Relaxed structures from a DFT study of N at the coincidence interface of Cu(111) with O-terminated α-quartz SiO2(0001)

They can include metastable forms and reference structures, such as a clean host or a free molecule. Learned potentials proposed many of the starting structures, and made any amorphous part.

A periodic cell (Cu86NO36Si15), relaxed in r2SCAN with the first 21 atoms held:
138
Lattice="7.585 4.3792 0 -7.585 4.3792 0 0.9284 1.6236 25.1475" pbc="T T T"
Si -5.202 5.273 21.644
Si -0.145 5.273 21.644
Si 4.911 5.273 21.644
O -0.626 3.957 22.442
O 4.431 3.957 22.442
O 1.903 8.336 22.442
O -5.014 6.44 22.781
O 0.042 6.44 22.781
O 5.099 6.44 22.781
Cu -2.304 3.803 23.806
Cu 2.752 3.803 23.806
Cu 0.224 8.182 23.806
Cu 0.218 3.717 24.172
Cu -6.228 5.935 24.248
Cu -3.625 5.899 24.156
Cu -1.172 5.935 24.248
Cu 1.432 5.899 24.156
Cu 3.885 5.936 24.248
Cu 6.489 5.899 24.156
Cu -2.31 8.096 24.172
Cu 2.747 8.097 24.172
Cu -2.055 1.391 1.014
Cu 0.501 1.408 1.029
Cu 1.732 3.549 0.99
Cu -3.326 3.552 0.993
Cu -4.581 5.77 1.019
Cu -2.03 5.786 1.033
Cu 0.475 5.768 1.013
Cu 3.029 5.788 1.033
Cu -0.795 7.93 0.99
Cu -5.834 3.563 1.08
Cu -0.779 3.563 1.08
Cu 4.279 3.566 1.08
Cu -2.066 2.838 3.101
Cu 0.483 2.836 3.113
Cu 2.997 2.841 3.103
Cu -5.842 5.03 3.098
Cu -3.317 5.023 3.094
Cu -0.79 5.029 3.101
Cu 1.739 5.02 3.085
Cu 4.269 5.035 3.106
Cu 6.796 5.023 3.081
Cu -2.044 7.219 3.115
Cu 0.465 7.211 3.095
Cu 3.011 7.217 3.123
Cu -0.806 2.099 5.152
Cu 1.736 2.101 5.17
Cu -4.587 4.294 5.182
Cu -2.069 4.288 5.178
Cu 0.461 4.285 5.168
Cu 2.993 4.302 5.176
Cu 5.523 4.299 5.171
Cu -3.326 6.485 5.163
Cu -0.8 6.477 5.177
Cu 1.725 6.47 5.159
Cu 4.258 6.488 5.197
Cu 0.464 8.664 5.151
Cu 0.453 1.358 7.199
Cu -0.811 3.534 7.231
Cu 1.728 3.556 7.244
Cu 4.247 3.567 7.231
Cu -2.078 5.733 7.239
Cu 0.45 5.725 7.239
Cu -4.578 5.757 7.245
Cu -0.809 7.932 7.24
Cu 1.718 7.908 7.212
Cu -3.335 3.561 7.308
Cu 5.516 5.747 7.259
Cu 2.984 5.768 7.265
Cu -5.89 4.994 9.164
Cu 0.464 2.769 9.278
Cu 3.008 2.838 9.348
Cu -0.837 4.945 9.286
Cu 1.732 5.023 9.318
Cu 4.207 5.023 9.305
Cu 6.773 4.995 9.33
Cu -2.104 7.172 9.277
Cu 0.419 7.153 9.288
Cu -2.056 2.794 9.376
Cu -3.325 5.026 9.426
Cu 2.967 7.253 9.416
N -5.491 4.254 10.909
Cu 0.475 4.209 11.232
Cu -0.826 6.356 11.248
Cu 1.808 1.851 11.269
Cu 5.451 4.217 11.253
Cu 2.949 4.184 11.447
Cu 4.28 6.339 11.351
Cu 1.679 6.404 11.424
Cu -0.778 2.029 11.476
Cu -1.982 4.198 11.454
Cu -3.291 6.424 11.531
Cu 0.277 8.523 11.509
Cu -4.273 4.059 12.272
O 2.332 6.783 13.244
Cu 1.194 3.197 13.328
O -2.669 3.999 13.32
O 2.705 4.202 13.417
Cu -1.498 7.518 13.374
O -0.369 2.243 13.451
O -3.052 6.574 13.533
O 0.076 8.405 13.54
Si 2.551 5.579 14.287
Si -2.667 5.227 14.372
Si 7.532 5.363 14.435
O -1.214 5.545 15.039
O -6.213 5.725 15.136
O 3.9 5.832 15.139
O 1.346 5.264 15.359
O -3.719 4.954 15.561
O 6.404 5.116 15.559
Si -0.055 5.345 16.157
Si -5.122 5.304 16.264
Si 4.973 5.406 16.254
O -0.416 3.99 16.973
O 4.505 4.05 16.995
O 1.956 8.361 17.019
O 0.003 6.587 17.192
O -4.942 6.55 17.268
O 5.158 6.623 17.291
Si -1.448 3.295 18.025
Si 3.547 3.267 18.036
Si 0.943 7.61 18.028
O 2.55 4.324 18.734
O -2.408 4.403 18.701
O -0.006 8.707 18.733
O -0.571 2.516 19.133
O 1.84 6.829 19.12
O -3.119 6.91 19.139
Si -2.65 5.531 19.837
Si 2.377 5.488 19.844
Si 7.447 5.507 19.837
O -6.297 5.745 20.55
O -1.238 5.791 20.572
O 3.802 5.76 20.556
O -3.779 5.039 20.886
O 1.283 5.009 20.929
O 6.334 5.048 20.91

A slab (Cu86O36Si15), relaxed in r2SCAN with the first 21 atoms held:
137
Lattice="7.585 4.3792 0 -7.585 4.3792 0 0 0 38.24" pbc="T T F"
Si -5.202 5.273 15.037
Si -0.145 5.273 15.037
Si 4.911 5.273 15.037
O -5.682 3.957 15.834
O -0.626 3.957 15.834
O 4.431 3.957 15.834
O -2.486 2.061 16.173
O 2.571 2.061 16.173
O 0.042 6.44 16.173
Cu -2.304 3.803 17.198
Cu 2.752 3.803 17.198
Cu 0.224 8.182 17.198
Cu -1.096 1.52 17.548
Cu -3.624 5.899 17.548
Cu 1.432 5.899 17.548
Cu 1.357 1.556 17.64
Cu -4.838 3.717 17.564
Cu 0.219 3.717 17.564
Cu 5.275 3.717 17.564
Cu -1.172 5.935 17.64
Cu 3.885 5.936 17.64
O -0.528 1.841 6.503
O -3.057 6.223 6.505
O 2 6.221 6.504
O -0.757 3.021 7.577
O 4.299 3.023 7.58
O 1.771 7.401 7.577
Si -0.22 1.566 8.068
Si -2.748 5.946 8.069
Si 2.309 5.946 8.068
O 1.273 1.401 8.599
O -1.256 5.78 8.6
O 3.801 5.781 8.6
O -3.752 5.071 8.977
O 1.305 5.071 8.977
O 6.361 5.071 8.977
Si -5.201 5.305 9.665
Si -0.145 5.305 9.665
Si 4.912 5.305 9.665
O -5.661 3.916 10.356
O -0.604 3.916 10.356
O 4.452 3.916 10.355
O -2.516 2.097 10.776
O 2.54 2.097 10.776
O 0.011 6.476 10.776
Si -1.569 3.215 11.454
Si 3.487 3.215 11.454
Si 0.959 7.594 11.454
O -2.507 4.341 12.13
O 2.549 4.341 12.13
O 0.021 8.72 12.13
O -0.623 2.505 12.558
O -3.152 6.884 12.557
O 1.905 6.884 12.557
Si -0.14 1.125 13.242
Si -2.668 5.505 13.242
Si 2.389 5.505 13.242
O 1.289 1.38 13.949
O -1.239 5.76 13.949
O 3.818 5.759 13.949
O -3.768 5.027 14.325
O 1.289 5.027 14.325
O 6.346 5.027 14.326
Cu 0.138 0.812 19.531
Cu -1.117 3.029 19.55
Cu -2.39 5.191 19.531
Cu 2.667 5.189 19.531
Cu 1.411 7.408 19.549
Cu -3.617 3.047 19.562
Cu 1.438 3.046 19.562
Cu 3.94 3.028 19.55
Cu -4.898 5.201 19.615
Cu 0.159 5.201 19.614
Cu 5.214 5.201 19.614
Cu -1.09 7.426 19.561
Cu -2.373 2.301 21.628
Cu 0.154 2.294 21.62
Cu 2.683 2.3 21.627
Cu -6.178 4.486 21.628
Cu -3.629 4.488 21.646
Cu -1.119 4.486 21.631
Cu 1.426 4.485 21.649
Cu 3.936 4.484 21.633
Cu 6.48 4.489 21.649
Cu -2.373 6.674 21.619
Cu 0.153 6.679 21.625
Cu 2.683 6.672 21.616
Cu -1.11 1.574 23.701
Cu 1.422 1.569 23.693
Cu -4.9 3.759 23.683
Cu -2.367 3.759 23.703
Cu 0.155 3.758 23.694
Cu 2.687 3.753 23.707
Cu 5.212 3.758 23.695
Cu -1.105 5.949 23.699
Cu 1.42 5.95 23.691
Cu 3.951 5.948 23.694
Cu -3.633 5.952 23.696
Cu 0.157 8.136 23.698
Cu 1.423 7.409 25.746
Cu 0.156 0.842 25.755
Cu -3.632 3.032 25.753
Cu -1.107 3.033 25.771
Cu 1.421 3.028 25.765
Cu 3.953 3.029 25.771
Cu -4.895 5.221 25.754
Cu -2.367 5.222 25.767
Cu 0.161 5.22 25.768
Cu 2.686 5.218 25.756
Cu 5.213 5.22 25.769
Cu -1.106 7.412 25.768
Cu -2.366 2.301 27.833
Cu 0.161 2.299 27.822
Cu 2.689 2.304 27.831
Cu -6.159 4.49 27.802
Cu -3.627 4.494 27.82
Cu -1.102 4.492 27.83
Cu 1.43 4.49 27.828
Cu 3.951 4.492 27.824
Cu 6.484 4.495 27.831
Cu -2.367 6.683 27.83
Cu 0.169 6.687 27.826
Cu 2.689 6.683 27.801
Cu -4.867 3.779 29.828
Cu -1.089 1.565 29.898
Cu 1.419 1.61 29.869
Cu -2.361 3.753 29.887
Cu 0.151 3.76 29.866
Cu 2.69 3.778 29.899
Cu 5.212 3.755 29.868
Cu -1.12 5.943 29.865
Cu 1.401 5.931 29.872
Cu 3.981 5.929 29.872
Cu -3.638 5.962 29.885
Cu 0.134 8.131 29.882
Cu -6.113 4.468 31.717
Cu 2.668 6.735 31.716

A slab (Cu87NO36Si15), relaxed in r2SCAN with the first 21 atoms held:
139
Lattice="7.585 4.3792 0 -7.585 4.3792 0 0 0 38.24" pbc="T T F"
Si -5.202 5.273 15.037
Si -0.145 5.273 15.037
Si 4.911 5.273 15.037
O -5.682 3.957 15.834
O -0.626 3.957 15.834
O 4.431 3.957 15.834
O -2.486 2.061 16.173
O 2.571 2.061 16.173
O 0.042 6.44 16.173
Cu -2.304 3.803 17.198
Cu 2.752 3.803 17.198
Cu 0.224 8.182 17.198
Cu -1.096 1.52 17.548
Cu -3.625 5.899 17.548
Cu 1.432 5.899 17.548
Cu 1.357 1.556 17.64
Cu -4.838 3.718 17.564
Cu 0.218 3.717 17.564
Cu 5.275 3.717 17.564
Cu -1.172 5.935 17.64
Cu 3.885 5.936 17.64
O -0.529 1.84 6.51
O -3.056 6.219 6.51
O 2 6.219 6.509
O -0.757 3.02 7.585
O 4.301 3.021 7.584
O 1.772 7.4 7.584
Si -0.218 1.565 8.074
Si -2.746 5.944 8.074
Si 2.31 5.944 8.074
O 1.275 1.399 8.603
O -1.254 5.778 8.604
O 3.803 5.779 8.603
O -3.75 5.069 8.983
O 1.307 5.069 8.984
O 6.364 5.068 8.983
Si -5.2 5.303 9.669
Si -0.143 5.303 9.67
Si 4.913 5.303 9.669
O -5.66 3.914 10.358
O -0.602 3.913 10.359
O 4.453 3.914 10.358
O -2.517 2.096 10.78
O 2.54 2.095 10.78
O 0.011 6.474 10.78
Si -1.57 3.215 11.457
Si 3.487 3.215 11.456
Si 0.959 7.594 11.457
O -2.508 4.342 12.129
O 2.548 4.342 12.129
O 0.02 8.721 12.13
O -0.625 2.506 12.561
O -3.152 6.885 12.56
O 1.904 6.885 12.56
Si -0.14 1.125 13.243
Si -2.668 5.505 13.243
Si 2.389 5.505 13.243
O 1.29 1.38 13.949
O -1.238 5.759 13.948
O 3.818 5.759 13.948
O -3.768 5.026 14.325
O 1.289 5.026 14.326
O 6.345 5.025 14.326
Cu 0.138 0.807 19.529
Cu -1.117 3.025 19.55
Cu 3.941 3.023 19.549
Cu -2.39 5.188 19.532
Cu 2.666 5.187 19.531
Cu -3.616 3.043 19.559
Cu 1.438 3.043 19.563
Cu -4.898 5.197 19.615
Cu 0.161 5.198 19.612
Cu 5.215 5.198 19.614
Cu -1.09 7.422 19.563
Cu 1.412 7.404 19.55
Cu -2.373 2.294 21.627
Cu 0.154 2.287 21.617
Cu 2.683 2.294 21.627
Cu -6.178 4.48 21.627
Cu -3.631 4.48 21.646
Cu -1.117 4.48 21.626
Cu 3.936 4.476 21.626
Cu 6.482 4.482 21.647
Cu -2.373 6.668 21.621
Cu 0.155 6.674 21.627
Cu 2.685 6.668 21.615
Cu 1.425 4.481 21.652
Cu -1.104 1.565 23.697
Cu 1.421 1.561 23.691
Cu -2.36 3.75 23.696
Cu 2.688 3.745 23.705
Cu 5.213 3.749 23.691
Cu -4.899 3.75 23.686
Cu 0.158 3.75 23.692
Cu -3.635 5.939 23.694
Cu -1.102 5.943 23.694
Cu 1.426 5.948 23.695
Cu 3.955 5.934 23.686
Cu 0.16 8.131 23.701
Cu -3.625 3.013 25.738
Cu 0.16 0.832 25.768
Cu -1.1 3.017 25.765
Cu 1.422 3.015 25.767
Cu 3.952 3.011 25.762
Cu -4.904 5.21 25.758
Cu -2.364 5.211 25.753
Cu 0.167 5.215 25.759
Cu 2.69 5.206 25.754
Cu 5.221 5.208 25.762
Cu -1.103 7.403 25.766
Cu 1.42 7.406 25.762
Cu -2.347 2.282 27.837
Cu 0.163 2.286 27.843
Cu 2.688 2.29 27.845
Cu -6.159 4.481 27.842
Cu -3.63 4.479 27.783
Cu -1.093 4.478 27.797
Cu 1.436 4.48 27.817
Cu 3.964 4.473 27.795
Cu 6.489 4.483 27.841
Cu -2.361 6.662 27.816
Cu 0.162 6.671 27.847
Cu 2.694 6.67 27.785
Cu -4.842 3.721 29.807
Cu -2.324 3.745 29.833
Cu 5.186 3.726 29.844
Cu 0.167 3.793 29.845
Cu 3.981 5.905 29.828
Cu 1.463 1.645 29.929
Cu 2.703 3.793 29.881
Cu -1.134 5.907 29.884
Cu 1.42 5.929 29.891
Cu -3.623 5.955 29.886
Cu 0.108 8.054 29.928
Cu -1.132 1.58 30.002
N 0.181 0.817 31.071
Cu -5.963 4.365 31.847
Cu -3.565 4.413 31.767
Cu 2.803 6.661 31.767

A slab (Cu87NO36Si15), relaxed in r2SCAN with the first 21 atoms held:
139
Lattice="7.585 4.3792 0 -7.585 4.3792 0 0 0 38.24" pbc="T T F"
Si -5.202 5.273 15.037
Si -0.145 5.273 15.037
Si 4.911 5.273 15.037
O -5.682 3.957 15.834
O -0.626 3.957 15.834
O 4.431 3.957 15.834
O -2.486 2.061 16.173
O 2.571 2.061 16.173
O 0.042 6.44 16.173
Cu -2.304 3.803 17.198
Cu 2.752 3.803 17.198
Cu 0.224 8.182 17.198
Cu -1.096 1.52 17.548
Cu -3.625 5.899 17.548
Cu 1.432 5.899 17.548
Cu 1.357 1.556 17.64
Cu -4.838 3.718 17.564
Cu 0.218 3.717 17.564
Cu 5.275 3.717 17.564
Cu -1.172 5.935 17.64
Cu 3.885 5.936 17.64
O -0.528 1.846 6.503
O -3.057 6.225 6.503
O 2 6.226 6.503
O -0.758 3.024 7.58
O 4.299 3.024 7.58
O 1.77 7.404 7.58
Si -0.221 1.568 8.067
Si -2.749 5.947 8.067
Si 2.307 5.947 8.067
O 1.271 1.401 8.599
O -1.257 5.779 8.598
O 3.8 5.78 8.598
O -3.754 5.07 8.973
O 1.303 5.07 8.973
O 6.359 5.07 8.973
Si -5.202 5.305 9.664
Si -0.146 5.305 9.663
Si 4.911 5.305 9.663
O -5.661 3.917 10.356
O -0.604 3.916 10.356
O 4.453 3.916 10.356
O -2.516 2.097 10.773
O 2.54 2.097 10.774
O 0.012 6.476 10.773
Si -1.569 3.214 11.454
Si 3.488 3.215 11.454
Si 0.959 7.594 11.454
O -2.507 4.339 12.132
O 2.55 4.339 12.132
O 0.021 8.718 12.132
O -0.624 2.503 12.557
O -3.152 6.883 12.557
O 1.904 6.883 12.557
Si -0.14 1.124 13.243
Si -2.668 5.503 13.243
Si 2.389 5.504 13.243
O 1.289 1.38 13.95
O -1.239 5.759 13.949
O 3.817 5.76 13.95
O -3.767 5.026 14.327
O 1.29 5.026 14.327
O 6.346 5.026 14.327
Cu 0.136 0.807 19.529
Cu -1.119 3.027 19.55
Cu -2.39 5.187 19.529
Cu 2.666 5.187 19.533
Cu 1.411 7.404 19.548
Cu -3.62 3.044 19.562
Cu 1.436 3.043 19.563
Cu 3.94 3.024 19.551
Cu -4.899 5.199 19.614
Cu 0.159 5.197 19.617
Cu 5.213 5.196 19.614
Cu -1.092 7.424 19.564
Cu -2.379 2.296 21.623
Cu 0.149 2.29 21.616
Cu 2.684 2.299 21.626
Cu -6.18 4.482 21.623
Cu -3.631 4.487 21.644
Cu -1.12 4.483 21.633
Cu 3.936 4.478 21.636
Cu -2.371 6.67 21.622
Cu 0.157 6.675 21.626
Cu 2.682 6.668 21.618
Cu 1.427 4.478 21.653
Cu 6.479 4.484 21.651
Cu -1.118 1.571 23.697
Cu 1.42 1.571 23.679
Cu 2.692 3.747 23.721
Cu -4.901 3.758 23.676
Cu -2.371 3.753 23.695
Cu 0.156 3.751 23.694
Cu 5.214 3.751 23.703
Cu -1.095 5.944 23.702
Cu 1.425 5.939 23.696
Cu 3.947 5.94 23.697
Cu -3.628 5.953 23.697
Cu 0.158 8.131 23.695
Cu 0.15 0.844 25.729
Cu -3.643 3.026 25.743
Cu -4.898 5.227 25.73
Cu 1.425 7.397 25.737
Cu -1.117 3.037 25.759
Cu 1.426 3.024 25.775
Cu 3.961 3.026 25.797
Cu -2.355 5.22 25.759
Cu 0.175 5.203 25.776
Cu 2.689 5.205 25.786
Cu 5.203 5.209 25.779
Cu -1.098 7.404 25.773
Cu -6.17 4.482 27.75
Cu -2.39 2.307 27.803
Cu 0.127 2.318 27.787
Cu 2.705 2.29 27.847
Cu -3.622 4.504 27.775
Cu -1.062 4.494 27.85
Cu 6.489 4.491 27.815
Cu 0.178 6.66 27.815
Cu 2.687 6.666 27.813
Cu 1.44 4.47 27.901
Cu 3.939 4.487 27.898
Cu -2.355 6.675 27.85
Cu 1.286 1.504 29.733
Cu -1.177 1.559 29.843
Cu -4.882 3.803 29.756
Cu -2.291 3.764 29.817
Cu 0.111 8.108 29.85
Cu 5.229 3.76 29.883
Cu -3.546 5.918 29.936
Cu -1.065 5.942 29.909
Cu 1.43 5.992 29.926
Cu 3.949 6 29.935
Cu 2.759 3.768 30.042
Cu 0.178 3.759 30.073
N 1.498 2.845 31.079
Cu 1.576 7.753 31.74
Cu -3.634 3.931 31.755
Cu -5.18 5.753 31.802

A slab (Cu87NO36Si15), relaxed in r2SCAN with the first 21 atoms held:
139
Lattice="7.585 4.3792 0 -7.585 4.3792 0 0 0 38.24" pbc="T T F"
Si -5.202 5.273 15.037
Si -0.145 5.273 15.037
Si 4.911 5.273 15.037
O -5.682 3.957 15.834
O -0.626 3.957 15.834
O 4.431 3.957 15.834
O -2.486 2.061 16.173
O 2.571 2.061 16.173
O 0.042 6.44 16.173
Cu -2.304 3.803 17.198
Cu 2.752 3.803 17.198
Cu 0.224 8.182 17.198
Cu -1.096 1.52 17.548
Cu -3.625 5.899 17.548
Cu 1.432 5.899 17.548
Cu 1.357 1.556 17.64
Cu -4.838 3.718 17.564
Cu 0.218 3.717 17.564
Cu 5.275 3.717 17.564
Cu -1.172 5.935 17.64
Cu 3.885 5.936 17.64
O -0.528 1.847 6.504
O -3.056 6.226 6.504
O 2.001 6.226 6.504
O -0.758 3.025 7.581
O 4.3 3.025 7.581
O 1.771 7.404 7.581
Si -0.22 1.568 8.068
Si -2.748 5.947 8.068
Si 2.308 5.947 8.068
O 1.272 1.401 8.599
O -1.256 5.78 8.599
O 3.801 5.78 8.599
O -3.753 5.07 8.974
O 1.304 5.07 8.974
O 6.36 5.071 8.974
Si -5.201 5.306 9.664
Si -0.145 5.305 9.664
Si 4.912 5.306 9.664
O -5.66 3.917 10.357
O -0.603 3.917 10.357
O 4.454 3.917 10.357
O -2.516 2.098 10.774
O 2.541 2.098 10.774
O 0.013 6.477 10.774
Si -1.568 3.215 11.454
Si 3.488 3.216 11.454
Si 0.96 7.595 11.454
O -2.507 4.34 12.131
O 2.55 4.34 12.131
O 0.021 8.719 12.131
O -0.624 2.505 12.558
O -3.152 6.884 12.558
O 1.904 6.884 12.558
Si -0.14 1.125 13.243
Si -2.668 5.504 13.243
Si 2.389 5.505 13.243
O 1.289 1.38 13.95
O -1.239 5.76 13.95
O 3.817 5.761 13.95
O -3.767 5.026 14.326
O 1.29 5.027 14.327
O 6.346 5.027 14.327
Cu 0.138 0.81 19.533
Cu 3.941 3.025 19.549
Cu -2.391 5.19 19.529
Cu 2.665 5.186 19.53
Cu -3.618 3.044 19.561
Cu -1.117 3.027 19.552
Cu 1.436 3.046 19.56
Cu -4.9 5.2 19.614
Cu 0.159 5.199 19.616
Cu 5.214 5.199 19.614
Cu -1.091 7.424 19.563
Cu 1.409 7.407 19.55
Cu -2.374 2.296 21.631
Cu 0.151 2.295 21.622
Cu 2.68 2.3 21.621
Cu -6.179 4.483 21.631
Cu -3.631 4.484 21.64
Cu -1.122 4.487 21.628
Cu 3.938 4.478 21.63
Cu -2.372 6.672 21.62
Cu 0.155 6.678 21.631
Cu 2.681 6.666 21.614
Cu 1.424 4.483 21.655
Cu 6.481 4.486 21.652
Cu -1.108 1.572 23.709
Cu 1.417 1.57 23.687
Cu -4.901 3.749 23.677
Cu 2.689 3.749 23.705
Cu -2.37 3.757 23.696
Cu 0.147 3.764 23.691
Cu 5.219 3.756 23.699
Cu 1.42 5.947 23.704
Cu 3.95 5.936 23.691
Cu -3.632 5.95 23.681
Cu -1.1 5.953 23.705
Cu 0.161 8.138 23.713
Cu -3.632 3.016 25.737
Cu 1.404 3.037 25.745
Cu -4.901 5.211 25.722
Cu 0.153 0.847 25.778
Cu -1.113 3.042 25.771
Cu 3.96 3.021 25.754
Cu -2.364 5.222 25.751
Cu 0.158 5.226 25.792
Cu 2.69 5.205 25.767
Cu 5.218 5.213 25.78
Cu -1.092 7.416 25.79
Cu 1.423 7.401 25.766
Cu -2.36 2.311 27.827
Cu 0.142 2.315 27.816
Cu 2.657 2.299 27.758
Cu -6.163 4.486 27.801
Cu -3.623 4.491 27.772
Cu 1.427 4.498 27.837
Cu 3.98 4.452 27.834
Cu -2.343 6.682 27.813
Cu 2.705 6.664 27.79
Cu -1.111 4.509 27.864
Cu 6.478 4.484 27.893
Cu 0.17 6.681 27.899
Cu -3.728 6.03 29.746
Cu 1.384 1.606 29.841
Cu -4.857 3.745 29.758
Cu 4.003 5.879 29.823
Cu -1.089 1.566 29.914
Cu -2.348 3.691 29.94
Cu 0.175 3.765 29.868
Cu 2.66 3.795 29.861
Cu 1.481 5.962 29.928
Cu -1.035 5.915 30.033
Cu 0.225 8.175 29.961
Cu 5.251 3.755 30.075
N -2.451 6.546 31.088
Cu -5.682 4.598 31.749
Cu -4.025 2.794 31.759
Cu -3.234 5.037 31.838

A slab (Cu87O36Si15), relaxed in r2SCAN with the first 21 atoms held:
138
Lattice="7.585 4.3792 0 -7.585 4.3792 0 0 0 38.24" pbc="T T F"
Si -5.202 5.273 15.037
Si -0.145 5.273 15.037
Si 4.911 5.273 15.037
O -5.682 3.957 15.834
O -0.626 3.957 15.834
O 4.431 3.957 15.834
O -2.486 2.061 16.173
O 2.571 2.061 16.173
O 0.042 6.44 16.173
Cu -2.304 3.803 17.198
Cu 2.752 3.803 17.198
Cu 0.224 8.182 17.198
Cu -1.096 1.52 17.548
Cu -3.625 5.899 17.548
Cu 1.432 5.899 17.548
Cu 1.357 1.556 17.64
Cu -4.838 3.718 17.564
Cu 0.218 3.717 17.564
Cu 5.275 3.717 17.564
Cu -1.172 5.935 17.64
Cu 3.885 5.936 17.64
O -0.527 1.837 6.5
O -3.057 6.225 6.502
O 1.998 6.228 6.503
O -0.758 3.02 7.572
O 4.3 3.024 7.58
O 1.769 7.405 7.583
Si -0.221 1.566 8.066
Si -2.749 5.946 8.066
Si 2.307 5.947 8.067
O 1.271 1.404 8.6
O -1.257 5.776 8.596
O 3.8 5.779 8.596
O -3.754 5.069 8.972
O 1.303 5.069 8.973
O 6.36 5.07 8.974
Si -5.202 5.305 9.663
Si -0.146 5.304 9.662
Si 4.911 5.305 9.663
O -5.662 3.916 10.354
O -0.604 3.915 10.355
O 4.452 3.917 10.355
O -2.518 2.098 10.772
O 2.542 2.095 10.775
O 0.011 6.476 10.772
Si -1.569 3.214 11.453
Si 3.489 3.214 11.454
Si 0.959 7.593 11.453
O -2.507 4.339 12.131
O 2.549 4.338 12.132
O 0.021 8.717 12.132
O -0.624 2.502 12.556
O -3.15 6.883 12.557
O 1.905 6.881 12.555
Si -0.14 1.124 13.243
Si -2.667 5.504 13.243
Si 2.389 5.503 13.242
O 1.289 1.38 13.95
O -1.239 5.759 13.949
O 3.817 5.76 13.949
O -3.767 5.027 14.326
O 1.29 5.027 14.327
O 6.346 5.026 14.327
Cu 0.137 0.807 19.531
Cu -1.119 3.026 19.549
Cu 3.939 3.024 19.55
Cu -2.391 5.187 19.529
Cu 2.665 5.187 19.531
Cu -3.619 3.043 19.561
Cu 1.437 3.045 19.562
Cu -4.9 5.199 19.614
Cu 0.159 5.198 19.616
Cu 5.215 5.196 19.614
Cu -1.091 7.424 19.564
Cu 1.411 7.405 19.551
Cu -2.377 2.294 21.625
Cu 0.151 2.29 21.619
Cu 2.679 2.296 21.625
Cu -6.181 4.481 21.629
Cu -3.633 4.482 21.642
Cu -1.123 4.481 21.629
Cu 3.934 4.478 21.63
Cu -2.375 6.667 21.617
Cu 0.154 6.676 21.627
Cu 2.681 6.666 21.617
Cu 1.424 4.482 21.654
Cu 6.48 4.482 21.654
Cu -1.114 1.566 23.702
Cu 1.415 1.565 23.695
Cu -2.373 3.748 23.695
Cu 2.683 3.746 23.709
Cu 5.21 3.748 23.694
Cu -4.904 3.751 23.68
Cu 0.15 3.753 23.693
Cu -3.64 5.945 23.688
Cu -1.104 5.944 23.693
Cu 1.42 5.945 23.701
Cu 3.948 5.936 23.695
Cu 0.158 8.129 23.708
Cu -3.639 3.018 25.744
Cu -4.904 5.212 25.746
Cu -2.37 5.214 25.74
Cu 0.15 0.836 25.769
Cu -1.113 3.025 25.761
Cu 1.411 3.024 25.771
Cu 3.949 3.016 25.762
Cu 0.16 5.214 25.772
Cu 2.684 5.205 25.768
Cu 5.21 5.203 25.773
Cu -1.105 7.404 25.771
Cu 1.426 7.404 25.762
Cu -2.374 2.289 27.812
Cu 0.143 2.302 27.839
Cu 2.682 2.29 27.813
Cu -6.161 4.491 27.814
Cu -3.63 4.483 27.793
Cu -1.104 4.491 27.812
Cu 3.952 4.462 27.839
Cu -2.361 6.667 27.812
Cu 0.178 6.683 27.832
Cu 2.697 6.668 27.814
Cu 1.426 4.482 27.851
Cu 6.483 4.483 27.851
Cu -4.938 3.728 29.832
Cu -2.322 3.726 29.832
Cu -3.631 5.992 29.831
Cu -1.121 1.558 29.905
Cu 1.385 1.585 29.875
Cu 2.676 3.74 29.907
Cu 5.229 3.74 29.901
Cu 0.156 3.769 29.902
Cu 1.44 5.936 29.9
Cu 3.953 5.895 29.874
Cu -1.062 5.965 29.868
Cu 0.164 8.147 29.903
Cu -3.623 3.072 31.725
Cu -4.846 5.191 31.725
Cu -2.401 5.189 31.723
